Relaxed structures: amorphous Ti73Ta27 oxide

A learned potential made each cell by melting and quenching, and DFT then relaxed it at 0 K.

A cell of the glass, with its volume free (O71Ta10Ti23), relaxed in r2SCAN+rVV10:
104
Lattice="10.7913 0 0 0 10.7913 0 0 0 10.7913" pbc="T T T"
O 3.23 3.761 0.063
O 7.288 4.007 0.087
Ti 10.63 0.827 0.152
O 6.884 6.866 0.166
O 8.7 0.2 0.664
O 9.155 8.091 0.798
O 3.303 10.777 0.793
O 9.628 5.208 0.851
O 3.756 7.476 0.909
O 6.668 9.804 1.066
O 5.213 3.014 1.192
Ti 8.947 3.533 1.394
O 1.148 6.975 1.468
O 0.867 0.684 1.599
Ta 7.209 7.969 1.625
Ti 3.464 3.72 1.945
Ta 10.124 6.757 1.89
O 7.531 2.057 2.093
Ti 7.976 0.285 2.433
O 1.919 4.562 2.379
O 10.169 2.837 2.499
Ta 2.562 0.292 2.605
Ti 3.722 8.217 2.55
O 3.26 2.067 2.685
O 8.155 6.769 2.719
Ti 6.298 3.368 2.763
O 7.805 4.374 2.842
O 5.642 7.989 2.822
O 2.016 9.09 2.812
O 4.774 4.749 2.94
O 7.837 9.227 3.234
O 4.19 10.021 3.25
O 9.49 0.335 3.357
O 10.196 5.459 3.432
O 10.303 8.086 3.394
O 3.253 6.898 3.683
O 6.528 0.379 3.931
Ti 10.662 1.683 3.898
O 1.441 0.742 4.126
Ti 1.298 4.91 4.051
Ti 5.905 9.481 4.205
Ti 8.477 5.477 4.261
Ti 1.201 8.166 4.334
O 5.997 2.83 4.397
Ti 4.462 5.791 4.591
O 6.463 5.744 4.82
Ti 8.99 8.819 4.808
O 0.617 3.439 4.86
O 3.036 4.45 4.851
O 1.117 6.492 4.964
O 9.682 1.853 5.442
O 8.622 7.031 5.446
O 4.95 7.658 5.434
O 0.086 9.183 5.399
Ti 5.837 1.362 5.536
O 7.055 8.773 5.52
O 8.822 4.36 5.616
O 2.438 8.832 5.748
O 5.041 10.325 5.802
Ti 6.691 7.047 6.085
O 8.826 10.124 6.085
O 4.298 2.156 6.299
Ti 10.238 3.594 6.403
O 4.352 5.384 6.541
O 7.172 1.452 6.631
Ti 3.382 3.608 6.564
Ti 3.96 9.057 6.667
Ti 9.015 0.865 6.937
Ti 1.003 9.766 7.003
O 0.16 0.434 7.273
O 0.014 5.15 7.338
O 1.786 3.07 7.396
O 9.492 2.628 7.783
O 2.874 10.25 7.814
O 6.509 6.33 7.866
O 10.701 8.628 7.931
O 4.357 7.835 7.969
Ti 4.434 6.019 8.313
O 3.867 3.93 8.447
O 6.61 3.661 8.597
O 8.435 0.763 8.859
Ti 10.425 5.44 9.031
O 8.86 4.468 9.076
O 8.83 6.756 9.109
Ti 8.173 2.671 9.245
O 2.799 6.188 9.249
Ta 2.16 3.051 9.304
O 7.941 9.149 9.269
O 3.98 1.763 9.482
Ta 7.289 5.559 9.53
Ta 9.722 8.474 9.524
O 5.265 10.191 9.571
Ta 3.471 10.694 9.704
O 1.447 1.363 9.842
O 0.782 4.19 9.788
O 5.279 5.31 9.9
O 0.322 7.04 9.915
O 2.354 9.014 9.956
O 6.545 1.697 10.101
Ta 5.247 3.272 10.058
Ta 7.148 10.647 10.136
O 10.652 9.969 10.247
Ta 2.202 7.318 10.591
O 9.498 2.455 10.691

A cell of the glass, with its volume free (O66Ta8Ti23), relaxed in r2SCAN+rVV10:
97
Lattice="10.4751 0 0 0 10.4751 0 0 0 10.4751" pbc="T T T"
O 0.175 6.603 0.034
O 0.683 3.723 0.097
Ti 4.053 5.074 0.108
O 5.389 1.628 0.216
O 9.832 0.335 0.258
O 2.211 0.919 0.259
O 3.158 3.292 0.253
O 8.53 2.582 0.367
Ta 8.378 9.365 0.418
O 5.498 6.019 0.755
Ta 1.079 10.019 0.878
O 8.099 7.413 1.068
Ti 3.892 1.589 1.332
O 9.207 4.97 1.287
O 2.929 5.394 1.501
O 6.703 3.698 1.57
O 9.95 8.869 1.621
Ta 1.582 4.023 1.701
Ti 9.811 6.71 1.721
Ti 3.789 8.542 1.79
O 7.246 10.048 1.788
O 4.065 10.328 1.908
O 1.977 8.606 1.981
O 2.179 2.357 2.343
Ta 8.409 3.391 2.316
O 4.612 2.605 2.623
O 0.835 0.308 2.725
O 0.765 5.545 2.678
O 10.46 3.102 2.964
O 4.706 7.616 2.997
O 8.128 1.707 3.227
Ti 7.203 0.138 3.496
O 9.924 7.383 3.494
O 8.176 4.645 3.689
Ti 10.462 9.328 3.668
Ti 1.025 1.908 3.928
O 5.566 0.836 4.019
O 4.851 4.675 4.218
O 8.673 9.443 4.175
Ti 0.999 6.433 4.33
O 2.755 6.444 4.344
Ti 4.693 2.802 4.408
Ti 4.583 6.419 4.466
O 2.669 2.614 4.644
O 6.615 6.679 4.801
O 6.413 9.265 4.831
O 0.106 0.406 4.913
O 1.112 8.402 4.881
O 6.477 2.818 5.227
Ti 7.795 8.055 5.244
Ti 7.742 5.226 5.358
O 3.714 9.214 5.358
O 0.734 5.227 5.635
Ti 5.09 10.413 5.605
O 8.836 6.543 5.797
O 4.277 1.515 5.942
O 0.724 2.462 6.052
O 8.886 3.729 6.123
Ti 2.184 9.053 6.276
O 4.508 6.519 6.416
Ti 2.676 2.393 6.629
O 2.061 0.367 6.65
O 3.952 3.833 6.713
Ti 0.145 0.582 6.83
Ta 7.463 2.572 6.78
O 6.518 0.642 6.934
Ti 0.156 4.152 6.968
O 6.686 4.608 6.961
O 7.664 8.566 7.03
O 8.935 1.289 7.15
O 0.177 9.172 7.234
Ta 4.943 5.116 7.6
O 2.337 7.877 7.732
O 1.703 3.619 7.933
O 4.866 9.295 7.86
O 10.466 5.883 8.176
Ta 6.71 9.627 8.181
O 3.264 1.753 8.371
O 9.617 3.531 8.583
O 5.734 6.823 8.625
O 0.46 1.312 8.667
O 7.271 2.561 8.663
Ta 0.335 7.776 8.669
Ti 4.035 7.755 8.699
O 3.482 5.815 8.984
Ti 9.158 1.72 9.3
O 9.189 8.394 9.301
O 7.854 0.234 9.376
Ti 2.019 2.384 9.378
O 5.334 4.112 9.403
O 7.933 5.437 9.604
Ti 9.69 4.951 9.796
O 1.299 8.891 9.856
O 6.692 8.692 9.959
Ti 6.802 6.712 10.239
Ti 6.501 2.965 10.35
O 3.919 8.179 10.394

A cell of the glass, with its volume free (O66Ta8Ti23), relaxed in r2SCAN+rVV10:
97
Lattice="10.5651 0 0 0 10.5651 0 0 0 10.5651" pbc="T T T"
O 8.21 2.157 0.25
Ta 10.008 3.217 0.28
Ti 5.145 6.832 0.262
O 6.492 5.585 0.526
Ta 9 0.276 0.612
Ta 6.916 3.636 0.725
O 8.603 4.552 0.689
O 0.527 4.6 1.009
O 10.55 1.598 1.082
O 6.29 7.869 1.245
O 9.809 9.22 1.175
O 3.677 9.783 1.179
O 2.831 2.291 1.311
Ti 3.322 4.03 1.317
O 3.922 6.138 1.364
Ti 7.757 6.835 1.51
Ti 2.35 0.535 1.58
O 5.19 3.828 1.842
O 6.397 10.412 2.238
O 7.28 2.952 2.537
O 9.675 6.706 2.467
O 1.529 7.175 2.648
Ti 0.16 8.516 2.604
O 8.726 0.659 2.662
O 2.371 4.695 2.731
Ta 0.458 5.374 2.75
O 1.197 10.139 2.72
Ti 4.818 9.806 2.792
O 4.29 8.071 3.132
O 7.913 8.27 3.05
O 3.743 0.659 3.213
O 7.22 5.775 3.163
Ti 3.376 6.629 3.211
O 10.044 3.724 3.321
Ta 6.108 4.15 3.702
Ti 7.505 10.019 3.664
Ti 8.602 2.362 3.859
O 4.542 5.302 4.056
O 1.71 1.714 4.182
O 10.243 9.062 4.263
O 5.083 2.717 4.385
Ti 7.904 7.053 4.544
O 5.78 9.653 4.534
Ti 0.668 0.162 4.63
Ti 3.56 1.81 4.693
O 0.878 5.279 4.677
O 7.538 1.047 4.822
O 7.604 3.652 4.826
O 10.056 1.764 4.87
Ti 0.746 3.315 4.914
O 2.909 6.917 5.081
O 2.221 9.87 5.202
O 2.711 3.488 5.38
O 6.411 6.972 5.49
O 8.021 8.913 5.476
Ti 3.338 5.213 5.748
O 9.273 6.599 5.678
Ti 6.085 8.643 6.212
O 4.056 1.046 6.268
Ti 2.544 8.508 6.296
Ti 9.789 8.691 6.338
O 0.107 3.809 6.495
O 0.855 7.659 6.511
O 10.493 10.404 6.461
Ti 7.138 1.402 6.594
Ti 0.189 5.721 6.65
O 4.387 8.422 6.648
O 4.835 5.159 6.651
O 6.259 2.876 7.082
O 2.165 5.556 7.322
O 6.372 10.461 7.343
O 8.673 1.661 7.379
O 1.616 1.509 7.788
Ta 3.44 1.448 7.98
O 9.256 8.422 7.978
O 2.454 9.436 7.976
Ti 10.326 1.293 8.054
Ta 5.726 4.34 8.143
O 6.778 8.118 8.136
O 3.887 3.185 8.236
O 9.958 5.887 8.227
O 7.242 5.399 8.287
Ti 8.419 6.899 8.664
Ti 6.193 9.601 9.042
O 10.383 2.94 9.09
Ti 2.765 5.758 9.091
O 4.361 0.242 9.184
O 4.6 5.797 9.179
O 9.887 0.296 9.45
O 5.922 3.247 9.774
O 2.399 7.415 9.845
O 4.834 8.453 9.784
Ta 3.011 9.253 9.764
O 2.596 4.43 10.24
O 7.421 10.158 10.235
O 8.512 7.155 10.41
O 1.777 10.51 10.479
